Relaxed structures from a DFT study of the etch step (*N)2(*NH)SiF + HF(g) + iPrOH(g) → (*N)2SiF2···*NH2 + CH3(CH(CH3)(OH))(g) (HF adding across the Si-N back bond (to *NH), with iPrOH as the proton's relay) on β-Si3N4(0001) with 6.0 NH2 and 6.0 NH per nm²

They can include metastable forms and reference structures, such as a clean host or a free molecule. Learned potentials proposed many of the starting structures, and made any amorphous part.

A slab (FH43N68Si45), relaxed in r2SCAN+rVV10 with the first 60 atoms held:
157
Lattice="13.1581 0 0 -6.5791 11.3953 0 0 0 27.5" pbc="T T F"
H 10.907 0.976 6
H 6.859 1.361 6
H 1.971 1.461 6
H 4.328 4.775 6
H 0.28 5.159 6
H 8.55 5.26 6
H -2.251 8.573 6
H 6.859 8.958 6
H 1.971 9.058 6
H 4.546 1.866 6.36
H -0.657 2.727 6.36
H 9.269 3.005 6.359
H -2.033 5.664 6.36
H 5.922 6.525 6.36
H 2.689 6.803 6.359
H 4.546 9.463 6.36
H -0.657 10.323 6.36
H -3.89 10.602 6.359
N 8.772 0 7.197
Si 10.487 0.212 7.197
Si 7.731 1.379 7.197
Si 1.52 2.207 7.197
N -0.203 2.392 7.197
N 4.609 2.426 7.197
N 8.752 2.779 7.197
N 2.193 3.798 7.197
Si 3.908 4.011 7.197
Si 1.152 5.177 7.197
Si 8.099 6.006 7.197
N -1.97 6.225 7.197
N 6.376 6.191 7.197
N 2.173 6.577 7.197
N -4.386 7.597 7.197
Si -2.672 7.809 7.197
Si 7.731 8.975 7.197
Si 1.52 9.804 7.197
N -0.203 9.989 7.197
N 4.609 10.023 7.197
N -4.406 10.375 7.197
N 4.386 0 8.649
N 10.985 1.02 8.649
N 1.97 1.372 8.649
N 6.783 1.406 8.649
Si 5.059 1.591 8.649
Si -1.152 2.42 8.649
Si 9.251 3.586 8.649
N -2.193 3.799 8.649
N 4.406 4.818 8.649
N 0.203 5.205 8.649
N 8.549 5.171 8.649
Si -1.52 5.389 8.649
Si 5.427 6.218 8.649
Si 2.672 7.384 8.649
N 4.386 7.597 8.649
N -2.173 8.617 8.649
N 1.97 8.969 8.649
N 6.782 9.003 8.649
Si 5.059 9.188 8.649
Si -1.152 10.017 8.649
Si -3.908 11.183 8.649
N 8.772 0.001 10.131
Si 10.493 0.2 10.103
Si 7.739 1.391 10.102
Si 1.508 2.215 10.089
N -0.218 2.391 10.098
N 4.617 2.414 10.096
N 8.762 2.793 10.096
N 2.193 3.804 10.124
Si 3.914 4.001 10.102
Si 1.158 5.193 10.101
Si 8.085 6.005 10.102
N -1.961 6.211 10.095
N 6.36 6.186 10.095
N 2.18 6.593 10.096
N -4.386 7.595 10.127
Si -2.666 7.797 10.103
Si 7.737 8.983 10.102
Si 1.505 9.805 10.102
N -0.22 9.99 10.096
N 4.617 10.009 10.095
N -4.401 10.389 10.095
N 1.971 1.389 11.536
N 10.99 1.001 11.559
N 6.794 1.419 11.557
Si 5.074 1.583 11.554
Si -1.161 2.402 11.563
Si 9.25 3.602 11.558
N 4.41 4.799 11.558
N 0.215 5.217 11.556
N 8.535 5.175 11.557
Si -1.505 5.388 11.559
Si 5.417 6.206 11.558
Si 2.667 7.403 11.557
N 4.385 7.595 11.649
N -2.173 8.603 11.555
N 1.952 8.975 11.557
N 6.793 9.004 11.552
Si 5.076 9.182 11.556
Si -1.166 10.004 11.557
Si -3.915 11.196 11.556
N 4.384 0 11.652
N -2.187 3.796 11.658
N 4.557 2.454 12.935
N 8.753 2.725 12.938
N 6.421 6.213 12.942
N -2.017 6.26 12.936
N 2.169 6.528 12.94
N -0.158 10.012 12.937
N 4.564 10.049 12.936
N -4.442 10.344 12.93
Si 10.476 0.223 13.022
Si 7.725 1.363 13.018
Si 1.541 2.231 12.967
N -0.148 2.398 12.953
Si 3.897 4.029 13.023
Si 1.14 5.169 13.02
Si 8.119 6.012 13.019
Si -2.686 7.836 13.024
Si 7.717 8.968 13.022
Si 1.536 9.805 13.021
N 8.77 -0.001 13.184
N 2.191 3.803 13.168
N -4.39 7.604 13.179
H 9.508 2.681 13.622
H -0.479 3.088 13.627
H -2.427 5.629 13.624
H 2.92 6.491 13.628
H 6.086 6.899 13.619
H 4.169 9.415 13.629
H -0.517 10.659 13.636
H 4.288 1.825 13.683
H -3.811 10.455 13.716
F 2.028 1.408 14.258
N 10.913 1.124 14.431
N 6.729 1.309 14.435
N 4.329 4.918 14.435
N 0.142 5.077 14.424
N 8.684 5.181 14.426
N -2.238 8.718 14.438
N 6.718 8.883 14.431
N 2.094 8.976 14.431
H 11.894 1.302 14.587
H 6.143 2.111 14.617
H 8.375 4.229 14.56
H 5.303 5.144 14.572
H -0.525 5.817 14.583
H 1.775 8.03 14.579
H -1.256 8.883 14.599
H 6.089 9.659 14.584
H 10.458 0.816 15.279
H 7.231 1.039 15.271
H 3.889 4.603 15.289
H 0.62 4.809 15.273
H 8.623 5.715 15.281
H -2.706 8.422 15.283
H 7.233 8.671 15.275
H 2.054 9.519 15.283

A slab (C3F2H52N68OSi45), relaxed in r2SCAN+rVV10 with the first 60 atoms held:
171
Lattice="13.1581 0 0 -6.5791 11.3953 0 0 0 27.5" pbc="T T F"
H 10.907 0.976 6
H 6.859 1.361 6
H 1.971 1.461 6
H 4.328 4.775 6
H 0.28 5.159 6
H 8.55 5.26 6
H -2.251 8.573 6
H 6.859 8.958 6
H 1.971 9.058 6
H 4.546 1.866 6.36
H -0.657 2.727 6.36
H 9.269 3.005 6.359
H -2.033 5.664 6.36
H 5.922 6.525 6.36
H 2.689 6.803 6.359
H 4.546 9.463 6.36
H -0.657 10.323 6.36
H -3.89 10.602 6.359
N 8.772 0 7.197
Si 10.487 0.212 7.197
Si 7.731 1.379 7.197
Si 1.52 2.207 7.197
N -0.203 2.392 7.197
N 4.609 2.426 7.197
N 8.752 2.779 7.197
N 2.193 3.798 7.197
Si 3.908 4.011 7.197
Si 1.152 5.177 7.197
Si 8.099 6.006 7.197
N -1.97 6.225 7.197
N 6.376 6.191 7.197
N 2.173 6.577 7.197
N -4.386 7.597 7.197
Si -2.672 7.809 7.197
Si 7.731 8.975 7.197
Si 1.52 9.804 7.197
N -0.203 9.989 7.197
N 4.609 10.023 7.197
N -4.406 10.375 7.197
N 4.386 0 8.649
N 10.985 1.02 8.649
N 1.97 1.372 8.649
N 6.783 1.406 8.649
Si 5.059 1.591 8.649
Si -1.152 2.42 8.649
Si 9.251 3.586 8.649
N -2.193 3.799 8.649
N 4.406 4.818 8.649
N 0.203 5.205 8.649
N 8.549 5.171 8.649
Si -1.52 5.389 8.649
Si 5.427 6.218 8.649
Si 2.672 7.384 8.649
N 4.386 7.597 8.649
N -2.173 8.617 8.649
N 1.97 8.969 8.649
N 6.782 9.003 8.649
Si 5.059 9.188 8.649
Si -1.152 10.017 8.649
Si -3.908 11.183 8.649
N 8.772 0.001 10.131
Si 10.493 0.2 10.103
Si 7.739 1.391 10.102
Si 1.507 2.215 10.084
N -0.219 2.392 10.099
N 4.615 2.413 10.097
N 8.763 2.792 10.097
N 2.192 3.803 10.127
Si 3.915 4.001 10.102
Si 1.158 5.194 10.102
Si 8.086 6.006 10.102
N -1.961 6.21 10.096
N 6.36 6.186 10.095
N 2.18 6.593 10.096
N -4.386 7.596 10.123
Si -2.667 7.797 10.103
Si 7.737 8.984 10.101
Si 1.505 9.806 10.102
N -0.22 9.991 10.096
N 4.616 10.011 10.094
N -4.401 10.39 10.096
N 1.969 1.385 11.53
N 6.793 9.014 11.549
N 10.989 1.003 11.56
N 6.793 1.417 11.556
Si 5.074 1.581 11.553
Si -1.163 2.404 11.563
Si 9.249 3.604 11.56
N 4.408 4.801 11.558
N 0.217 5.217 11.558
N 8.538 5.176 11.554
Si -1.505 5.392 11.563
Si 5.42 6.207 11.559
Si 2.67 7.406 11.557
N 4.388 7.596 11.648
N -2.174 8.602 11.554
N 1.955 8.977 11.556
Si 5.076 9.185 11.556
Si -1.166 10 11.558
Si -3.917 11.19 11.56
N -2.186 3.798 11.663
N -2.197 11.392 11.657
Si 1.543 2.249 12.94
N 4.557 2.456 12.931
N 8.746 2.73 12.94
N 6.422 6.205 12.942
N -2.007 6.265 12.943
N 2.172 6.533 12.941
N -0.155 10.008 12.934
N 4.564 10.053 12.934
N -4.443 10.347 12.95
Si 10.474 0.225 13.024
Si 7.722 1.364 13.02
N -0.144 2.397 12.955
Si 3.903 4.033 13.025
Si 1.14 5.178 13.023
Si 8.122 6.013 13.019
Si -2.685 7.838 13.031
Si 7.71 8.961 13.023
Si 1.538 9.805 13.022
N 8.769 0.001 13.185
N 2.194 3.809 13.173
N -4.389 7.605 13.155
H 9.493 2.698 13.633
H -0.473 3.091 13.629
H -2.425 5.636 13.629
H 2.921 6.501 13.631
H 6.097 6.902 13.615
H 4.182 9.419 13.634
H -0.526 10.634 13.645
H 4.337 1.831 13.696
H -3.71 10.332 13.657
F 2.045 1.414 14.24
N 10.912 1.126 14.434
N 6.727 1.317 14.44
N 4.333 4.914 14.439
N 0.146 5.083 14.43
N 8.698 5.202 14.429
N -2.269 8.736 14.433
N 6.706 8.835 14.417
N 2.096 8.979 14.433
H 11.895 1.293 14.591
H 6.18 2.142 14.639
H 8.379 4.261 14.606
H 5.302 5.163 14.577
H -0.534 5.815 14.575
H 1.769 8.037 14.588
H 6.08 9.602 14.616
H -1.3 8.901 14.653
H 7.221 8.572 15.249
H 10.464 0.801 15.28
H 7.228 1.022 15.267
H 3.885 4.623 15.296
H 0.637 4.857 15.283
H 8.689 5.766 15.268
H -2.841 8.599 15.257
H 2.066 9.525 15.283
H 1.423 0.131 15.396
H 0.883 2.476 16.146
O -5.385 11.161 16.268
H 3.282 1.559 16.363
H -4.733 9.849 16.519
F -4.336 8.972 16.712
H -0.421 1.708 17.068
C 0.635 1.98 17.087
C 1.504 0.752 17.281
C 2.989 1.065 17.292
H 3.573 0.15 17.4
H 0.792 2.691 17.9
H 3.229 1.729 18.125
H 1.229 0.253 18.215

A slab (C3F2H52N68OSi45), relaxed in r2SCAN+rVV10 with the first 60 atoms held:
171
Lattice="13.1581 0 0 -6.5791 11.3953 0 0 0 27.5" pbc="T T F"
H 10.907 0.976 6
H 6.859 1.361 6
H 1.971 1.461 6
H 4.328 4.775 6
H 0.28 5.159 6
H 8.55 5.26 6
H -2.251 8.573 6
H 6.859 8.958 6
H 1.971 9.058 6
H 4.546 1.866 6.36
H -0.657 2.727 6.36
H 9.269 3.005 6.359
H -2.033 5.664 6.36
H 5.922 6.525 6.36
H 2.689 6.803 6.359
H 4.546 9.463 6.36
H -0.657 10.323 6.36
H -3.89 10.602 6.359
N 8.772 0 7.197
Si 10.487 0.212 7.197
Si 7.731 1.379 7.197
Si 1.52 2.207 7.197
N -0.203 2.392 7.197
N 4.609 2.426 7.197
N 8.752 2.779 7.197
N 2.193 3.798 7.197
Si 3.908 4.011 7.197
Si 1.152 5.177 7.197
Si 8.099 6.006 7.197
N -1.97 6.225 7.197
N 6.376 6.191 7.197
N 2.173 6.577 7.197
N -4.386 7.597 7.197
Si -2.672 7.809 7.197
Si 7.731 8.975 7.197
Si 1.52 9.804 7.197
N -0.203 9.989 7.197
N 4.609 10.023 7.197
N -4.406 10.375 7.197
N 4.386 0 8.649
N 10.985 1.02 8.649
N 1.97 1.372 8.649
N 6.783 1.406 8.649
Si 5.059 1.591 8.649
Si -1.152 2.42 8.649
Si 9.251 3.586 8.649
N -2.193 3.799 8.649
N 4.406 4.818 8.649
N 0.203 5.205 8.649
N 8.549 5.171 8.649
Si -1.52 5.389 8.649
Si 5.427 6.218 8.649
Si 2.672 7.384 8.649
N 4.386 7.597 8.649
N -2.173 8.617 8.649
N 1.97 8.969 8.649
N 6.782 9.003 8.649
Si 5.059 9.188 8.649
Si -1.152 10.017 8.649
Si -3.908 11.183 8.649
N 8.773 0.001 10.13
Si 10.493 0.199 10.103
Si 7.74 1.391 10.102
Si 1.506 2.214 10.086
N -0.219 2.391 10.098
N 4.615 2.413 10.096
N 8.762 2.793 10.097
N 2.192 3.802 10.128
Si 3.914 4.001 10.102
Si 1.158 5.193 10.102
Si 8.086 6.006 10.102
N -1.961 6.211 10.095
N 6.359 6.187 10.095
N 2.18 6.593 10.096
N -4.387 7.596 10.123
Si -2.667 7.797 10.102
Si 7.737 8.985 10.102
Si 1.506 9.806 10.102
N -0.219 9.991 10.095
N 4.616 10.01 10.094
N -4.4 10.39 10.095
N 1.966 1.383 11.535
N 10.989 1.002 11.559
N 6.794 1.417 11.556
Si 5.076 1.581 11.551
Si -1.166 2.404 11.561
Si 9.247 3.605 11.559
N 4.407 4.801 11.559
N 0.216 5.216 11.558
N 8.536 5.177 11.555
Si -1.506 5.39 11.561
Si 5.419 6.206 11.56
Si 2.669 7.405 11.557
N 4.388 7.596 11.65
N -2.172 8.602 11.552
N 1.954 8.976 11.556
N 6.794 9.018 11.552
Si 5.077 9.185 11.557
Si -1.165 10 11.557
Si -3.915 11.19 11.56
N -2.188 3.797 11.659
N -2.196 11.393 11.655
Si 1.536 2.244 12.948
N 4.557 2.456 12.929
N 8.746 2.731 12.94
N 6.421 6.205 12.943
N -2.009 6.262 12.94
N 2.171 6.53 12.94
N -0.156 10.01 12.935
N 4.562 10.053 12.935
N -4.429 10.342 12.95
Si 10.474 0.226 13.025
Si 7.724 1.365 13.019
N -0.15 2.401 12.952
Si 3.9 4.032 13.025
Si 1.139 5.174 13.023
Si 8.121 6.014 13.021
Si -2.685 7.834 13.025
Si 7.714 8.963 13.025
Si 1.538 9.805 13.022
N 8.768 0.002 13.185
N 2.192 3.804 13.174
N -4.389 7.605 13.155
H 9.493 2.699 13.632
H -0.479 3.096 13.625
H -2.426 5.633 13.627
H 2.918 6.5 13.632
H 6.093 6.899 13.617
H 4.176 9.419 13.633
H -3.682 10.306 13.643
H -0.524 10.64 13.643
H 4.327 1.828 13.689
F 2.021 1.41 14.253
N 10.91 1.128 14.433
N 6.726 1.317 14.437
N 4.331 4.91 14.441
N 0.145 5.077 14.428
N 8.697 5.208 14.434
N -2.262 8.732 14.431
N 6.712 8.849 14.421
N 2.094 8.979 14.433
H 11.89 1.307 14.591
H 6.175 2.141 14.633
H 8.378 4.269 14.619
H 5.299 5.155 14.584
H -0.533 5.809 14.586
H 1.768 8.037 14.588
H -1.285 8.88 14.628
H 6.074 9.606 14.615
H 10.455 0.819 15.281
H 7.227 1.026 15.267
H 3.877 4.621 15.296
H 0.625 4.819 15.279
H 8.692 5.779 15.269
H -2.795 8.504 15.262
H 7.208 8.56 15.256
H 2.068 9.525 15.283
H -4.813 11.383 15.478
H 4.053 0.948 15.762
O -4.843 11.014 16.377
H 2.007 2.346 16.478
H -4.522 9.58 16.51
H -2.189 10.824 16.595
C 4.005 0.44 16.727
F -4.314 8.63 16.663
C 2.58 0.415 17.245
H 4.655 0.974 17.425
C 1.985 1.799 17.423
H 0.952 1.731 17.763
H 2.558 2.363 18.162
H -4.036 11.272 18.196

A slab (C3F2H52N68OSi45), relaxed in r2SCAN+rVV10 with the first 60 atoms held:
171
Lattice="13.1581 0 0 -6.5791 11.3953 0 0 0 27.5" pbc="T T F"
H 10.907 0.976 6
H 6.859 1.361 6
H 1.971 1.461 6
H 4.328 4.775 6
H 0.28 5.159 6
H 8.55 5.26 6
H -2.251 8.573 6
H 6.859 8.958 6
H 1.971 9.058 6
H 4.546 1.866 6.36
H -0.657 2.727 6.36
H 9.269 3.005 6.359
H -2.033 5.664 6.36
H 5.922 6.525 6.36
H 2.689 6.803 6.359
H 4.546 9.463 6.36
H -0.657 10.323 6.36
H -3.89 10.602 6.359
N 8.772 0 7.197
Si 10.487 0.212 7.197
Si 7.731 1.379 7.197
Si 1.52 2.207 7.197
N -0.203 2.392 7.197
N 4.609 2.426 7.197
N 8.752 2.779 7.197
N 2.193 3.798 7.197
Si 3.908 4.011 7.197
Si 1.152 5.177 7.197
Si 8.099 6.006 7.197
N -1.97 6.225 7.197
N 6.376 6.191 7.197
N 2.173 6.577 7.197
N -4.386 7.597 7.197
Si -2.672 7.809 7.197
Si 7.731 8.975 7.197
Si 1.52 9.804 7.197
N -0.203 9.989 7.197
N 4.609 10.023 7.197
N -4.406 10.375 7.197
N 4.386 0 8.649
N 10.985 1.02 8.649
N 1.97 1.372 8.649
N 6.783 1.406 8.649
Si 5.059 1.591 8.649
Si -1.152 2.42 8.649
Si 9.251 3.586 8.649
N -2.193 3.799 8.649
N 4.406 4.818 8.649
N 0.203 5.205 8.649
N 8.549 5.171 8.649
Si -1.52 5.389 8.649
Si 5.427 6.218 8.649
Si 2.672 7.384 8.649
N 4.386 7.597 8.649
N -2.173 8.617 8.649
N 1.97 8.969 8.649
N 6.782 9.003 8.649
Si 5.059 9.188 8.649
Si -1.152 10.017 8.649
Si -3.908 11.183 8.649
N 8.773 0.001 10.13
Si 10.494 0.2 10.104
Si 7.74 1.391 10.102
Si 1.507 2.217 10.081
N -0.219 2.39 10.1
N 4.616 2.415 10.096
N 8.763 2.793 10.096
N 2.192 3.804 10.121
Si 3.914 4.002 10.102
Si 1.157 5.194 10.103
Si 8.085 6.005 10.103
N -1.962 6.21 10.096
N 6.36 6.188 10.096
N 2.18 6.593 10.096
N 8.772 7.595 10.129
Si -2.666 7.796 10.103
Si 7.736 8.983 10.102
Si 1.506 9.806 10.102
N -0.219 9.99 10.095
N 4.618 10.01 10.095
N -4.4 10.386 10.093
N 1.975 1.385 11.521
N 10.99 1 11.562
N 6.794 1.416 11.554
Si 5.075 1.585 11.553
Si -1.16 2.399 11.568
Si 9.25 3.603 11.559
N 4.407 4.803 11.557
N 0.216 5.216 11.558
N 8.537 5.176 11.557
Si -1.503 5.387 11.562
Si 5.416 6.207 11.559
Si 2.666 7.403 11.559
N -2.175 8.603 11.555
N 1.953 8.976 11.556
N 6.793 9.01 11.555
Si 5.075 9.185 11.559
Si -1.165 10.003 11.557
Si -3.911 11.192 11.552
N 4.385 0 11.653
N -2.185 3.794 11.664
N 4.385 7.598 11.652
Si 1.55 2.249 12.929
N 4.562 2.461 12.931
N 8.747 2.728 12.938
N 6.42 6.207 12.943
N -2.015 6.261 12.938
N 2.164 6.534 12.942
N -0.16 10.009 12.939
N 4.566 10.053 12.942
N -4.434 10.342 12.932
Si 10.474 0.228 13.03
Si 7.722 1.363 13.016
N -0.141 2.381 12.96
Si 3.899 4.036 13.027
Si 1.134 5.174 13.031
Si 8.118 6.01 13.021
Si -2.686 7.833 13.023
Si 7.718 8.967 13.022
Si 1.535 9.803 13.022
N 2.193 3.807 13.151
N 8.767 7.603 13.181
N 2.187 11.394 13.178
H 9.503 2.68 13.621
H -0.462 3.079 13.635
H -2.413 5.63 13.631
H 2.91 6.501 13.636
H 6.078 6.878 13.629
H 4.156 9.419 13.627
H -0.518 10.66 13.635
H 4.334 1.84 13.697
H -3.749 10.392 13.682
F 2.068 1.398 14.218
N 10.869 1.131 14.443
N 6.728 1.309 14.435
N 4.304 4.911 14.45
N 0.155 5.06 14.435
N 8.685 5.182 14.428
N -2.248 8.726 14.438
N 6.718 8.888 14.431
N 2.097 8.98 14.432
H 6.166 2.124 14.636
H 8.377 4.23 14.566
H 5.271 5.128 14.637
H -0.518 5.788 14.618
H 1.778 8.035 14.59
H -1.263 8.888 14.592
H 6.059 9.64 14.57
H 11.819 1.359 14.691
H 10.329 0.892 15.262
H 7.225 1.012 15.264
H 3.797 4.64 15.282
H 0.62 4.744 15.279
H 8.633 5.716 15.283
H -2.694 8.391 15.282
H 7.212 8.665 15.284
H 2.068 9.527 15.281
H 0.896 1.27 15.469
O 0.344 1.509 16.235
H -4.577 10.791 16.274
H 1.018 2.826 16.694
H 6.138 11.054 16.663
F 1.46 3.666 16.88
C 0.265 0.369 17.116
C -4.952 11.11 17.25
H 2.342 0.417 17.684
H -5.013 10.232 17.896
H 11.907 1.365 18.275
C -0.291 0.87 18.429
H 0.397 1.588 18.881
H 12.723 0.042 19.123

A slab (C3F2H52N68OSi45), relaxed in r2SCAN+rVV10 with the first 60 atoms held:
171
Lattice="13.1581 0 0 -6.5791 11.3953 0 0 0 27.5" pbc="T T F"
H 10.907 0.976 6
H 6.859 1.361 6
H 1.971 1.461 6
H 4.328 4.775 6
H 0.28 5.159 6
H 8.55 5.26 6
H -2.251 8.573 6
H 6.859 8.958 6
H 1.971 9.058 6
H 4.546 1.866 6.36
H -0.657 2.727 6.36
H 9.269 3.005 6.359
H -2.033 5.664 6.36
H 5.922 6.525 6.36
H 2.689 6.803 6.359
H 4.546 9.463 6.36
H -0.657 10.323 6.36
H -3.89 10.602 6.359
N 8.772 0 7.197
Si 10.487 0.212 7.197
Si 7.731 1.379 7.197
Si 1.52 2.207 7.197
N -0.203 2.392 7.197
N 4.609 2.426 7.197
N 8.752 2.779 7.197
N 2.193 3.798 7.197
Si 3.908 4.011 7.197
Si 1.152 5.177 7.197
Si 8.099 6.006 7.197
N -1.97 6.225 7.197
N 6.376 6.191 7.197
N 2.173 6.577 7.197
N -4.386 7.597 7.197
Si -2.672 7.809 7.197
Si 7.731 8.975 7.197
Si 1.52 9.804 7.197
N -0.203 9.989 7.197
N 4.609 10.023 7.197
N -4.406 10.375 7.197
N 4.386 0 8.649
N 10.985 1.02 8.649
N 1.97 1.372 8.649
N 6.783 1.406 8.649
Si 5.059 1.591 8.649
Si -1.152 2.42 8.649
Si 9.251 3.586 8.649
N -2.193 3.799 8.649
N 4.406 4.818 8.649
N 0.203 5.205 8.649
N 8.549 5.171 8.649
Si -1.52 5.389 8.649
Si 5.427 6.218 8.649
Si 2.672 7.384 8.649
N 4.386 7.597 8.649
N -2.173 8.617 8.649
N 1.97 8.969 8.649
N 6.782 9.003 8.649
Si 5.059 9.188 8.649
Si -1.152 10.017 8.649
Si -3.908 11.183 8.649
N 8.773 0.001 10.129
Si 10.494 0.2 10.104
Si 7.74 1.391 10.101
Si 1.507 2.217 10.08
N -0.219 2.39 10.1
N 4.616 2.415 10.095
N 8.763 2.793 10.096
N 2.192 3.804 10.121
Si 3.913 4.002 10.102
Si 1.157 5.194 10.103
Si 8.085 6.005 10.103
N -1.961 6.21 10.096
N 6.36 6.188 10.096
N 2.18 6.594 10.096
N -4.386 7.595 10.128
Si -2.666 7.796 10.103
Si 7.736 8.983 10.102
Si 1.506 9.806 10.102
N -0.22 9.989 10.096
N 4.618 10.01 10.096
N -4.4 10.387 10.093
N 1.976 1.385 11.521
N 10.99 1 11.562
N 6.794 1.416 11.554
Si 5.075 1.585 11.553
Si -1.16 2.399 11.568
Si 9.25 3.602 11.56
N 4.407 4.803 11.557
N 0.216 5.216 11.558
N 8.537 5.176 11.557
Si -1.503 5.388 11.562
Si 5.416 6.207 11.559
Si 2.666 7.403 11.559
N -2.175 8.603 11.555
N 1.953 8.976 11.556
N 6.793 9.009 11.554
Si 5.075 9.185 11.559
Si -1.165 10.003 11.557
Si -3.912 11.192 11.552
N 4.385 0 11.653
N -2.185 3.794 11.664
N 4.386 7.598 11.652
Si 1.551 2.249 12.929
N 4.563 2.462 12.931
N 8.746 2.728 12.938
N 6.42 6.205 12.942
N -2.014 6.262 12.938
N 2.165 6.534 12.942
N -0.16 10.009 12.939
N 4.567 10.054 12.942
N -4.436 10.342 12.932
Si 10.474 0.228 13.03
Si 7.722 1.363 13.016
N -0.14 2.381 12.96
Si 3.9 4.036 13.026
Si 1.134 5.175 13.031
Si 8.118 6.009 13.021
Si -2.687 7.833 13.024
Si 7.717 8.966 13.022
Si 1.535 9.803 13.021
N 2.193 3.807 13.152
N 8.767 7.602 13.181
N 2.187 11.394 13.178
H 9.502 2.681 13.621
H -0.462 3.078 13.636
H -2.412 5.63 13.632
H 2.91 6.502 13.636
H 6.076 6.875 13.629
H 4.161 9.42 13.629
H -0.517 10.66 13.635
H 4.337 1.841 13.698
H -3.751 10.392 13.682
F 2.069 1.399 14.218
N 10.869 1.13 14.443
N 6.728 1.309 14.436
N 4.305 4.911 14.45
N 0.155 5.062 14.436
N 8.685 5.182 14.428
N -2.25 8.726 14.44
N 6.718 8.884 14.43
N 2.097 8.979 14.432
H 6.168 2.124 14.638
H 8.377 4.232 14.571
H 5.272 5.125 14.639
H -0.517 5.79 14.619
H 1.777 8.035 14.59
H -1.266 8.891 14.594
H 6.062 9.636 14.58
H 11.821 1.357 14.69
H 10.33 0.89 15.262
H 7.226 1.01 15.263
H 3.796 4.641 15.281
H 0.619 4.745 15.281
H 8.641 5.72 15.282
H -2.697 8.393 15.284
H 7.207 8.638 15.279
H 2.065 9.527 15.281
H 0.892 1.277 15.461
O 0.34 1.505 16.23
H -4.58 10.789 16.223
H 6.143 11.044 16.647
H 1.006 2.819 16.702
F 1.443 3.66 16.898
C 0.274 0.355 17.1
C -4.941 11.096 17.208
H 2.359 0.399 17.639
H -4.989 10.21 17.843
H 11.932 1.342 18.285
C -0.267 0.841 18.425
H 0.428 1.551 18.879
H 12.75 0.005 19.111

A slab (F2H44N68Si45), relaxed in r2SCAN+rVV10 with the first 60 atoms held:
159
Lattice="13.1581 0 0 -6.5791 11.3953 0 0 0 27.5" pbc="T T F"
H 10.907 0.976 6
H 6.859 1.361 6
H 1.971 1.461 6
H 4.328 4.775 6
H 0.28 5.159 6
H 8.55 5.26 6
H -2.251 8.573 6
H 6.859 8.958 6
H 1.971 9.058 6
H 4.546 1.866 6.36
H -0.657 2.727 6.36
H 9.269 3.005 6.359
H -2.033 5.664 6.36
H 5.922 6.525 6.36
H 2.689 6.803 6.359
H 4.546 9.463 6.36
H -0.657 10.323 6.36
H -3.89 10.602 6.359
N 8.772 0 7.197
Si 10.487 0.212 7.197
Si 7.731 1.379 7.197
Si 1.52 2.207 7.197
N -0.203 2.392 7.197
N 4.609 2.426 7.197
N 8.752 2.779 7.197
N 2.193 3.798 7.197
Si 3.908 4.011 7.197
Si 1.152 5.177 7.197
Si 8.099 6.006 7.197
N -1.97 6.225 7.197
N 6.376 6.191 7.197
N 2.173 6.577 7.197
N -4.386 7.597 7.197
Si -2.672 7.809 7.197
Si 7.731 8.975 7.197
Si 1.52 9.804 7.197
N -0.203 9.989 7.197
N 4.609 10.023 7.197
N -4.406 10.375 7.197
N 4.386 0 8.649
N 10.985 1.02 8.649
N 1.97 1.372 8.649
N 6.783 1.406 8.649
Si 5.059 1.591 8.649
Si -1.152 2.42 8.649
Si 9.251 3.586 8.649
N -2.193 3.799 8.649
N 4.406 4.818 8.649
N 0.203 5.205 8.649
N 8.549 5.171 8.649
Si -1.52 5.389 8.649
Si 5.427 6.218 8.649
Si 2.672 7.384 8.649
N 4.386 7.597 8.649
N -2.173 8.617 8.649
N 1.97 8.969 8.649
N 6.782 9.003 8.649
Si 5.059 9.188 8.649
Si -1.152 10.017 8.649
Si -3.908 11.183 8.649
Si 10.493 0.191 10.094
Si 7.745 1.373 10.093
Si 1.516 2.192 10.145
N -0.215 2.399 10.083
N 4.628 2.422 10.093
N 8.765 2.781 10.095
N 2.196 3.787 10.122
Si 3.91 4.002 10.098
Si 1.166 5.173 10.096
Si 8.085 6.015 10.097
N -1.949 6.222 10.094
N 6.361 6.192 10.093
N 2.172 6.587 10.094
N -4.384 7.6 10.119
Si -2.665 7.806 10.105
Si 7.741 8.992 10.101
Si 1.498 9.797 10.102
N -0.225 9.99 10.099
N 4.622 10.008 10.098
N -4.4 10.399 10.111
N 2.201 11.383 10.118
N 6.815 1.374 11.541
Si 5.102 1.604 11.55
Si -1.202 2.425 11.481
Si 9.238 3.611 11.543
N 4.38 4.834 11.536
N 8.534 5.182 11.55
Si -1.488 5.398 11.548
Si 5.411 6.21 11.549
N 6.787 8.977 11.546
N 10.99 1.002 11.555
N 1.908 1.388 11.628
N -2.2 3.816 11.624
N 0.227 5.164 11.556
Si 2.659 7.39 11.558
N -2.183 8.611 11.559
N 1.944 8.965 11.556
Si 5.077 9.175 11.555
Si -1.182 10.02 11.561
Si -3.929 11.225 11.586
N 4.381 0.026 11.658
N 4.377 7.598 11.656
N -0.207 2.432 12.931
N 4.756 2.56 12.92
N 8.75 2.724 12.919
N 6.413 6.187 12.937
N -1.99 6.268 12.924
N 2.159 6.514 12.943
N -0.17 10.013 12.944
N 4.578 10.045 12.948
N -4.47 10.315 12.935
Si 10.458 0.202 13.009
Si 7.726 1.362 13.012
Si 3.926 4.043 13.008
Si 1.178 5.122 13.015
Si 8.108 6.007 13.011
Si -2.685 7.827 13.035
Si 7.708 8.935 13.015
Si 1.523 9.797 13.014
N 2.184 11.388 13.147
N 2.226 3.758 13.178
N 8.77 7.586 13.152
Si 1.63 2.136 13.271
H -0.396 3.306 13.454
H -0.704 1.766 13.571
H 2.914 6.48 13.628
H 6.071 6.853 13.629
H 4.134 9.406 13.609
H -0.514 10.673 13.638
H 4.477 1.935 13.667
H -2.285 5.638 13.663
H 9.108 3.142 13.768
H -4.104 10.686 13.8
F 2.841 1.203 13.944
N 11.109 0.977 14.418
N 0.143 4.987 14.39
N 4.298 4.956 14.431
N 6.725 8.828 14.432
N 2.106 8.984 14.421
N 6.794 1.312 14.464
N 8.623 5.169 14.452
N -2.183 8.494 14.537
H 5.263 5.165 14.633
H -0.458 5.755 14.644
H 1.791 8.039 14.587
H -1.225 8.815 14.567
H 6.052 9.558 14.601
H 6.2 2.091 14.701
F 1.001 2.044 14.846
H 7.984 4.473 14.812
H 10.605 1.702 14.904
H -2.78 9.183 14.971
H 11.642 0.418 15.067
H 0.543 4.521 15.193
H 8.878 5.805 15.196
H 7.282 0.952 15.272
H 3.796 4.658 15.255
H 7.221 8.573 15.274
H 2.087 9.535 15.268
